Relaxed crystal structures

ScNi4B2 (P42/mnm), relaxed in r2SCAN:
{"group": "P4_2/mnm", "cell": {"a": 6.68, "c": 3.206}, "sites": [["Sc", "2a", 0, 0, 0], ["Ni", "8i", 0.1745, 0.5786, 0], ["B", "4f", 0.2741, 0.2741, 0]]}

ZrNi4B2 (P42/mnm), relaxed in r2SCAN:
{"group": "P4_2/mnm", "cell": {"a": 6.696, "c": 3.232}, "sites": [["Zr", "2a", 0, 0, 0], ["Ni", "8i", 0.1725, 0.5822, 0], ["B", "4f", 0.2789, 0.2789, 0]]}

UNi4B2 (P42/mnm), relaxed in r2SCAN:
{"group": "P4_2/mnm", "cell": {"a": 6.915, "c": 3.18}, "sites": [["U", "2a", 0, 0, 0], ["Ni", "8i", 0.1709, 0.5866, 0], ["B", "4f", 0.2796, 0.2796, 0]]}

ScNi4B2 (Cmmm), relaxed in r2SCAN:
{"group": "Cmmm", "cell": {"a": 3.449, "b": 11.989, "c": 3.443}, "sites": [["Sc", "2a", 0, 0, 0], ["Ni", "4i", 0, 0.3273, 0], ["Ni", "4j", 0, 0.1742, 0.5], ["B", "4j", 0, 0.4219, 0.5]]}

ScNi4B2 (I41/amd), relaxed in r2SCAN:
{"group": "I4_1/amd", "origin": 1, "cell": {"a": 3.446, "c": 23.98}, "sites": [["Sc", "4a", 0, 0, 0], ["Ni", "8e", 0, 0, 0.1636], ["Ni", "8e", 0, 0, 0.3371], ["B", "8e", 0, 0, 0.461]]}

ScNi4B2 (C2/c), relaxed in r2SCAN:
{"group": "C2/c", "cell": {"a": 11.891, "b": 4.696, "c": 5.419, "beta": 92.23}, "sites": [["Sc", "4e", 0, 0.6141, 0.25], ["Ni", "8f", 0.089, 0.0742, 0.4014], ["Ni", "8f", 0.2223, 0.5031, 0.387], ["B", "8f", 0.1432, 0.2595, 0.1138]]}
